Relaxed structures: La3Pt2Pd2Ge4

One point defect at a time was put into La3Pt2Pd2Ge4: Pt-on-Ge antisite (3-fold site); La vacancy (14-fold site). The perfect cell has 33 atoms. Its lattice was held, and the atoms relaxed.

La3Pt2Pd2Ge4 (Immm), relaxed in r2SCAN:
{"group": "Immm", "cell": {"a": 4.305, "b": 4.367, "c": 25.02}, "sites": [["Ge", "4i", 0, 0, 0.4495], ["Ge", "4j", 0, 0.5, 0.3029], ["La", "2a", 0, 0, 0], ["La", "4j", 0, 0.5, 0.1471], ["Pd", "4i", 0, 0, 0.2487], ["Pt", "4j", 0, 0.5, 0.4025]]}

La3Pt2Pd2Ge4 (Immm), relaxed in PBEsol:
{"group": "Immm", "cell": {"a": 4.196, "b": 4.342, "c": 25.026}, "sites": [["Ge", "4i", 0, 0, 0.4502], ["Ge", "4j", 0, 0.5, 0.3036], ["La", "2a", 0, 0, 0], ["La", "4j", 0, 0.5, 0.1469], ["Pd", "4i", 0, 0, 0.2496], ["Pt", "4j", 0, 0.5, 0.403]]}

A neutral Pt-on-Ge antisite (3-fold site) in La3Pt2Pd2Ge4 (Immm), 33-atom cell, relaxed in r2SCAN:
33
Lattice="4.305 4.3672 0 8.6101 -4.3672 0 -2.1525 -2.1836 -12.5099" pbc="T T T"
Ge 4.305 -4.367 -11.195
Ge 0.012 -0.013 -11.248
Ge 4.294 0.013 -11.248
Pt 0 -2.184 -10.062
Pt 4.315 -2.16 -10.046
Pt 8.6 -2.208 -10.046
La 2.153 0 -8.85
La 6.471 -4.376 -8.84
La 6.444 0.009 -8.84
Ge 4.297 -2.19 -7.568
Ge 8.618 -2.177 -7.568
Ge 4.305 2.184 -7.569
Pd 2.151 -2.163 -6.277
Pd 6.458 -2.184 -6.313
Pd 2.154 2.163 -6.277
Pd 0.015 0.006 -6.228
Pd 4.29 -0.006 -6.228
Pd 8.61 0 -6.227
Ge 6.462 -4.371 -4.998
Ge 6.454 0.004 -4.998
Ge 2.153 0 -4.909
La 4.305 2.184 -3.677
La 4.34 -2.174 -3.631
La 8.575 -2.193 -3.631
Pt 10.734 -0.071 -2.544
Pt 6.486 0.071 -2.544
Pt 2.153 0 -2.428
Ge 2.159 2.166 -1.241
Ge 6.451 2.201 -1.241
Pt 6.458 -2.184 -1.134
La 4.355 -0.004 -0.014
La 8.61 0 -0.016
La 12.866 0.004 -0.014

A neutral Pt-on-Ge antisite (3-fold site) in La3Pt2Pd2Ge4 (Immm), 33-atom cell, relaxed in PBEsol:
33
Lattice="4.1956 4.342 0 8.3912 -4.342 0 -2.0978 -2.171 -12.5132" pbc="T T T"
Ge 0.006 -0.01 -11.264
Ge 4.189 0.01 -11.264
Ge 4.196 -4.342 -11.211
Pt 0 -2.171 -10.077
Pt 8.386 -2.193 -10.063
Pt 4.201 -2.149 -10.063
La 2.098 0 -8.858
La 6.309 -4.346 -8.848
La 6.278 0.004 -8.848
Ge 4.186 -2.18 -7.589
Ge 8.4 -2.162 -7.589
Ge 4.196 2.171 -7.589
Pd 2.097 -2.154 -6.253
Pd 6.293 -2.171 -6.285
Pd 0.015 0.008 -6.256
Pd 4.181 -0.008 -6.256
Pd 8.391 0 -6.254
Pd 2.098 2.154 -6.253
Ge 6.298 -4.342 -4.974
Ge 6.289 0 -4.974
Ge 2.098 0 -4.892
La 4.196 2.171 -3.678
La 4.215 -2.163 -3.619
La 8.371 -2.179 -3.619
Pt 10.46 -0.074 -2.523
Pt 6.322 0.074 -2.523
Pt 2.098 0 -2.416
Ge 2.138 2.152 -1.226
Ge 6.253 2.19 -1.226
Pt 6.293 -2.171 -1.142
La 4.247 -0.018 -0.017
La 8.391 0 -0.03
La 12.535 0.018 -0.017

A neutral La vacancy (14-fold site) in La3Pt2Pd2Ge4 (Immm), 33-atom cell, relaxed in r2SCAN:
32
Lattice="4.305 4.3672 0 8.6101 -4.3672 0 -2.1525 -2.1836 -12.5099" pbc="T T T"
Ge 4.289 -4.368 -11.288
Ge 0.016 0 -11.288
Ge 4.305 0 -11.24
Pt 8.61 -2.184 -10.08
Pt -0.059 -2.172 -10.04
Pt 4.364 -2.195 -10.04
La 6.458 -4.367 -8.856
La 2.151 -0.01 -8.837
La 6.459 0.01 -8.837
Ge 8.61 -2.184 -7.585
Ge 4.321 -2.194 -7.528
Ge 4.289 2.194 -7.528
Pd 2.153 -2.184 -6.278
Pd 6.488 -2.193 -6.258
Pd 10.732 -2.174 -6.258
Pd 8.608 -4.345 -6.195
Pd 4.305 0 -6.216
Pd 8.613 -0.022 -6.195
Ge 6.458 -4.367 -4.91
Ge 2.158 0.01 -4.917
Ge 6.452 -0.01 -4.917
La 4.323 -2.22 -3.672
La 4.287 2.22 -3.672
Pt 2.195 -0.021 -2.444
Pt 6.415 0.021 -2.444
Pt 10.763 0 -2.428
Ge 6.431 -2.168 -1.313
Ge 2.179 2.168 -1.313
Ge 6.458 2.184 -1.248
La 8.608 -4.362 -0.075
La 8.612 -0.006 -0.075
La 4.305 0 -0.003

A neutral La vacancy (14-fold site) in La3Pt2Pd2Ge4 (Immm), 33-atom cell, relaxed in PBEsol:
32
Lattice="4.1956 4.342 0 8.3912 -4.342 0 -2.0978 -2.171 -12.5132" pbc="T T T"
Ge 4.152 -4.339 -11.31
Ge 0.043 -0.003 -11.31
Ge 4.196 0 -11.253
Pt -0.073 -2.158 -10.053
Pt 4.269 -2.184 -10.053
Pt 8.391 -2.171 -10.1
La 6.293 -4.342 -8.88
La 2.099 -0.025 -8.849
La 6.292 0.025 -8.849
Ge 8.391 -2.171 -7.614
Ge 4.218 -2.175 -7.547
Ge 4.173 2.175 -7.547
Pd 8.384 -4.325 -6.229
Pd 2.098 -2.171 -6.248
Pd 6.331 -2.181 -6.236
Pd 10.451 -2.161 -6.236
Pd 4.196 0 -6.241
Pd 8.398 -0.017 -6.229
Ge 6.293 -4.342 -4.884
Ge 2.096 0.013 -4.899
Ge 6.295 -0.013 -4.899
La 4.221 -2.205 -3.659
La 4.17 2.205 -3.659
Pt 2.16 -0.028 -2.432
Pt 6.232 0.028 -2.432
Pt 10.489 0 -2.41
Ge 6.355 -2.152 -1.314
Ge 10.427 -2.19 -1.314
Ge 6.293 2.171 -1.227
La -0.007 -0.009 -0.054
La 8.398 0.009 -0.054
La 4.196 0 0
